Relaxed crystal structures

MgSiO3 (C2/c), relaxed in r2SCAN:
{"group": "C2/c", "cell": {"a": 9.391, "b": 8.817, "c": 4.994, "beta": 102.46}, "sites": [["Mg", "4e", 0, 0.9042, 0.25], ["Mg", "4e", 0, 0.2714, 0.25], ["Si", "8f", 0.2983, 0.0905, 0.2148], ["O", "8f", 0.1217, 0.0916, 0.1408], ["O", "8f", 0.3789, 0.2345, 0.3678], ["O", "8f", 0.3531, 0.058, 0.9218]]}

BeSiO3 (C2/c), relaxed in r2SCAN:
{"group": "C2/c", "cell": {"a": 13.944, "b": 4.352, "c": 8.282, "beta": 127.71}, "sites": [["Be", "8f", 0.2518, 0.3178, 0.3679], ["Si", "8f", 0.0875, 0.8312, 0.2164], ["O", "8f", 0.1661, 0.0925, 0.3891], ["O", "8f", 0.1833, 0.6171, 0.215], ["O", "4a", 0, 0, 0], ["O", "4e", 0, 0.6452, 0.25]]}

BeSiO3 (Ibca), relaxed in r2SCAN:
{"group": "Ibca", "cell": {"a": 4.666, "b": 10.773, "c": 8.522}, "sites": [["Be", "8c", 0.0843, 0, 0.25], ["Si", "8d", 0.25, 0.1591, 0], ["O", "8e", 0, 0.25, 0.06], ["O", "16f", 0.3342, 0.0725, 0.1487]]}

BeSiO3 (Aem2), relaxed in r2SCAN:
{"group": "Aem2", "cell": {"a": 5.225, "b": 8.688, "c": 4.619}, "sites": [["Be", "4a", 0, 0, 0], ["Si", "4c", 0.3226, 0.25, 0.1887], ["O", "4c", 0.5982, 0.25, 0.3497], ["O", "8d", 0.156, 0.0964, 0.2501]]}
